Relaxed structures: R-3m KDyS2(10-14) on I-42d CuInSe2(110)

4 cells of KDyS2(10-14) on 3 of CuInSe2(110), with [1-210] along [1-10]; the film is strained by +1.8% and +0.9% in the plane and −0.3% along its normal. The learned potential PET-MAD placed the film on the substrate, for up to three pairs of terminations. DFT then relaxed up to 6 Å on each side of the interface, with the rest of the substrate held and the rest of the film rigid, and the same atoms of each slab alone.

The interface (33 Cu, 28 Dy, 33 In, 28 K, 56 S and 66 Se atoms), relaxed in r2SCAN+rVV10:
244
Lattice="4.7131 6.689 0 -16.5965 6.689 0 0 0 56" pbc="T T F"
Se -14.044 7.616 7.431
Se -6.941 7.616 7.431
Se 0.162 7.616 7.431
Se -9.491 4.078 7.598
Se -2.388 4.078 7.598
Se -11.881 10.767 7.598
Cu -4.436 3.074 8.319
In -16.115 6.515 8.302
In -9.012 6.515 8.302
In -1.908 6.515 8.302
Cu -13.929 9.763 8.319
Cu -6.826 9.763 8.319
Cu -13.288 6.815 9.54
Cu -6.184 6.815 9.54
Cu 0.919 6.815 9.54
Se -5.91 4.343 9.643
Se 1.193 4.343 9.643
Se -8.3 11.032 9.643
In -1.187 3.265 9.745
In -10.681 9.954 9.745
In -3.577 9.954 9.745
Se -1.371 0.689 9.876
Se -10.864 7.378 9.876
Se -3.761 7.378 9.876
Se -14.312 7.451 11.644
Se -7.209 7.451 11.644
Se -0.105 7.451 11.644
In -4.744 3.377 11.767
In 2.359 3.377 11.767
Cu -9.502 6.684 11.751
Cu -2.399 6.684 11.751
Cu 4.705 6.684 11.751
In -7.134 10.066 11.767
Se -9.405 4.273 11.902
Se -2.302 4.273 11.902
Se -11.795 10.962 11.902
Se -1.115 0.937 13.692
Se -10.609 7.626 13.692
Se -3.506 7.626 13.692
Cu -8.298 3.344 13.816
Cu -1.195 3.345 13.816
In -13.045 6.689 13.816
In -5.942 6.689 13.816
In 1.161 6.689 13.816
Cu -10.688 10.034 13.816
Se -6.005 4.08 13.939
Se 1.099 4.08 13.939
Se -8.395 10.769 13.939
Se -9.556 4.08 15.738
Se -2.453 4.08 15.738
Se -11.946 10.769 15.738
In 0 0 15.861
Cu -4.747 3.345 15.861
Cu 2.357 3.344 15.861
In -9.493 6.689 15.861
In -2.39 6.689 15.861
Cu -7.137 10.034 15.861
Se -14.16 7.626 15.985
Se -7.057 7.626 15.985
Se 0.046 7.626 15.985
Se -5.862 4.282 17.783
Se 1.241 4.282 17.783
Se -8.252 10.971 17.783
In -8.298 3.344 17.907
In -1.195 3.345 17.907
Cu -13.045 6.689 17.907
Cu -5.942 6.689 17.907
Cu 1.161 6.689 17.907
In -10.688 10.034 17.907
Se -1.258 0.735 18.03
Se -10.751 7.424 18.03
Se -3.648 7.424 18.03
Se -14.303 7.424 19.829
Se -7.2 7.424 19.829
Se -0.096 7.424 19.829
Cu 0 0 19.953
In -4.747 3.345 19.953
In 2.357 3.344 19.953
Cu -9.493 6.689 19.953
Cu -2.39 6.689 19.953
In -7.137 10.034 19.953
Se -9.414 4.282 20.076
Se -2.311 4.282 20.076
Se -11.804 10.971 20.076
Se -1.115 0.937 21.875
Se -10.609 7.626 21.875
Se -3.506 7.626 21.875
Cu -8.298 3.344 21.998
Cu -1.195 3.345 21.998
In -13.045 6.689 21.998
In -5.942 6.689 21.998
In 1.161 6.689 21.998
Cu -10.688 10.034 21.998
Se -6.005 4.08 22.122
Se 1.099 4.08 22.122
Se -8.395 10.769 22.122
Se -2.556 4.139 23.841
Se -11.957 10.749 23.846
Se -9.518 4.077 23.965
Cu -14.207 9.997 23.975
In -11.842 13.329 23.982
In -9.502 6.713 24.095
In -2.452 6.731 24.085
Se -14.162 7.629 24.115
Se -0.041 7.716 24.097
Cu -7.113 10.003 24.058
Cu -4.86 3.458 24.204
Se -7.022 7.58 24.228
In -1.062 3.312 25.776
Se 1.313 4.27 25.865
Cu 1.088 6.63 25.853
Se -8.352 11.046 25.871
Se -1.364 0.763 26.004
Cu -13.05 6.759 26.049
In -10.751 10.026 26.03
In -8.262 3.39 26.165
Se -5.77 4.236 26.327
Cu -6.043 6.662 26.272
Se -3.709 7.447 26.321
Se -10.782 7.452 26.262
Cu -1.951 6.503 27.505
Cu -16.346 6.73 27.505
Se -1.992 4.182 28.05
Se 0.238 7.065 28.031
Se -14.235 7.485 27.965
In -7.349 10.087 28.047
Se -11.937 11.144 28.023
In -4.234 2.891 28.136
In 2.302 3.329 28.127
Se -9.649 4.444 28.123
Se -7.359 7.508 28.125
Cu -9.721 6.922 28.456
S -8.271 10.8 30.322
K -4.635 5.895 30.426
S -10.666 7.478 30.479
S -3.938 2.775 30.735
S 1.57 3.878 30.655
K -2.364 9.014 30.683
Dy -1.191 3.345 30.897
Dy -10.306 4.805 30.928
Dy 1.123 6.653 30.869
K -14.064 7.186 30.917
Dy -8.007 8.036 30.876
K -11.547 10.559 30.934
S -0.866 0.576 30.983
S -1.459 5.987 31.005
S -5.372 8.777 31.149
S -7.663 5.357 31.152
S -0.992 3.204 33.595
S -10.5 4.871 33.619
S 1.33 6.511 33.591
S -8.143 8.207 33.605
Dy -0.702 0.46 33.698
K -11.301 7.931 33.713
K -4.292 3.008 33.787
Dy 1.689 3.791 33.803
Dy -7.743 5.439 33.813
Dy -5.411 8.779 33.798
K -8.945 11.275 33.763
K -1.919 6.32 33.885
S -14.556 7.743 33.926
S -12.211 11.066 33.924
S -5.07 6.052 33.978
S -2.716 9.391 33.982
S -0.67 0.44 36.522
S 1.687 3.785 36.522
S -7.79 5.457 36.522
S -5.433 8.801 36.522
K -1.51 3.542 36.7
K -10.986 5.215 36.7
Dy -5.071 6.052 36.7
K 0.847 6.887 36.7
Dy -14.547 7.724 36.7
K -8.63 8.559 36.7
Dy -2.714 9.396 36.7
Dy -12.191 11.069 36.7
S -4.704 3.302 36.88
S -2.348 6.647 36.88
S -11.824 8.319 36.88
S -9.468 11.664 36.88
S -5.067 6.041 39.448
S -14.544 7.713 39.448
S -2.711 9.385 39.448
S -12.187 11.058 39.448
K -1.143 0.782 39.627
Dy -4.705 3.291 39.627
K 1.213 4.126 39.627
K -8.264 5.799 39.627
Dy -2.348 6.636 39.627
Dy -11.825 8.308 39.627
K -5.907 9.143 39.627
Dy -9.468 11.652 39.627
S -1.982 3.886 39.806
S -11.458 5.559 39.806
S 0.375 7.231 39.806
S -9.102 8.903 39.806
S -4.701 3.28 42.374
S -2.344 6.625 42.374
S -11.821 8.297 42.374
S -9.465 11.642 42.374
Dy -1.982 3.875 42.553
Dy -11.459 5.548 42.553
K -5.541 6.383 42.553
Dy 0.375 7.22 42.553
K -15.017 8.055 42.553
Dy -9.102 8.892 42.553
K -3.184 9.727 42.553
K -12.661 11.399 42.553
S -1.616 1.126 42.733
S 0.741 4.47 42.733
S -8.736 6.143 42.733
S -6.379 9.487 42.733
S -1.965 3.869 45.324
S -11.442 5.541 45.324
S 0.391 7.213 45.324
S -9.085 8.886 45.324
Dy -1.634 1.132 45.5
K -5.14 3.601 45.495
Dy 0.723 4.476 45.5
Dy -8.754 6.149 45.5
K -2.783 6.946 45.495
K -12.26 8.618 45.495
Dy -6.397 9.493 45.5
K -9.903 11.963 45.495
S 1.111 1.702 45.569
S -8.365 3.374 45.569
S 3.468 5.046 45.569
S -6.008 6.719 45.569
S -1.523 1.056 48.235
S 0.834 4.401 48.235
S -8.643 6.073 48.235
Dy -5.898 6.639 48.201
Dy -15.374 8.312 48.201
S -6.286 9.418 48.235
Dy -3.541 9.984 48.201
Dy -13.018 11.656 48.201
S -5.664 3.973 48.566
K -2.416 4.188 48.557
K -11.893 5.861 48.557
S -3.307 7.318 48.566
K -0.06 7.533 48.557
S -12.784 8.99 48.566
K -9.536 9.205 48.557
S -10.427 12.335 48.566

The strained slab of R-3m KDyS2(10-14) alone (28 Dy, 28 K and 56 S atoms), relaxed in r2SCAN+rVV10:
112
Lattice="4.7131 6.689 0 -16.5965 6.689 0 0 0 32" pbc="T T F"
S -3.727 2.603 7.075
K -4.629 5.743 7.062
S -1.37 5.947 7.075
K -14.106 7.414 7.064
S -10.847 7.62 7.075
K -2.274 9.085 7.067
K -11.749 10.758 7.068
S -8.491 10.964 7.075
S -0.756 0.51 7.402
S 1.6 3.854 7.402
S -7.877 5.527 7.402
S -5.521 8.871 7.402
Dy -1.136 3.279 7.452
Dy -10.612 4.951 7.452
Dy 1.221 6.624 7.452
Dy -8.256 8.296 7.452
Dy -0.644 0.43 10.14
K -4.26 2.98 10.148
S -1.026 3.202 10.066
Dy 1.712 3.775 10.139
S -10.503 4.874 10.066
Dy -7.764 5.447 10.14
S 1.33 6.547 10.066
K -11.381 8 10.147
S -8.146 8.219 10.066
Dy -5.408 8.791 10.14
K -9.024 11.343 10.148
K -1.903 6.322 10.15
S -5.082 6.061 10.309
S -14.559 7.733 10.309
S -2.726 9.405 10.309
S -12.203 11.078 10.309
S -0.666 0.441 12.899
S 1.69 3.785 12.899
S -7.787 5.457 12.899
S -5.43 8.802 12.899
K -1.506 3.543 13.078
K -10.983 5.215 13.078
Dy -5.067 6.052 13.078
K 0.85 6.888 13.078
Dy -14.544 7.725 13.078
K -8.626 8.56 13.078
Dy -2.711 9.397 13.078
Dy -12.187 11.069 13.078
S -4.701 3.303 13.258
S -2.344 6.647 13.258
S -11.821 8.32 13.258
S -9.464 11.664 13.258
S -5.064 6.042 15.826
S -14.54 7.714 15.826
S -2.707 9.386 15.826
S -12.184 11.058 15.826
K -1.14 0.782 16.004
Dy -4.701 3.292 16.004
K 1.217 4.127 16.004
K -8.26 5.799 16.004
Dy -2.345 6.636 16.004
Dy -11.821 8.309 16.004
K -5.903 9.144 16.004
Dy -9.465 11.653 16.004
S -1.978 3.887 16.184
S -11.455 5.559 16.184
S 0.378 7.232 16.184
S -9.098 8.904 16.184
S -4.698 3.281 18.752
S -2.341 6.626 18.752
S -11.818 8.298 18.752
S -9.461 11.642 18.752
Dy -1.978 3.876 18.931
Dy -11.455 5.548 18.931
K -5.537 6.383 18.931
Dy 0.378 7.221 18.931
K -15.014 8.056 18.931
Dy -9.098 8.893 18.931
K -3.181 9.728 18.931
K -12.657 11.4 18.931
S -1.612 1.127 19.11
S 0.745 4.471 19.11
S -8.732 6.143 19.11
S -6.375 9.488 19.11
S -1.962 3.87 21.701
S -11.438 5.542 21.701
S 0.395 7.214 21.701
S -9.082 8.886 21.701
Dy -1.631 1.133 21.877
S 1.115 1.703 21.947
S -8.362 3.375 21.947
K -5.136 3.602 21.873
Dy 0.726 4.477 21.877
S 3.472 5.047 21.947
Dy -8.751 6.149 21.877
S -6.005 6.719 21.947
K -2.78 6.946 21.873
K -12.256 8.619 21.873
Dy -6.394 9.494 21.877
K -9.899 11.963 21.873
S -1.519 1.057 24.613
S 0.837 4.402 24.613
S -8.639 6.074 24.613
Dy -5.894 6.64 24.579
Dy -15.371 8.312 24.579
S -6.283 9.418 24.613
Dy -3.538 9.985 24.579
Dy -13.014 11.657 24.579
S -5.66 3.974 24.944
K -2.413 4.189 24.934
K -11.889 5.861 24.934
S -3.304 7.319 24.944
K -0.056 7.534 24.934
S -12.78 8.991 24.944
K -9.533 9.206 24.934
S -10.424 12.335 24.944
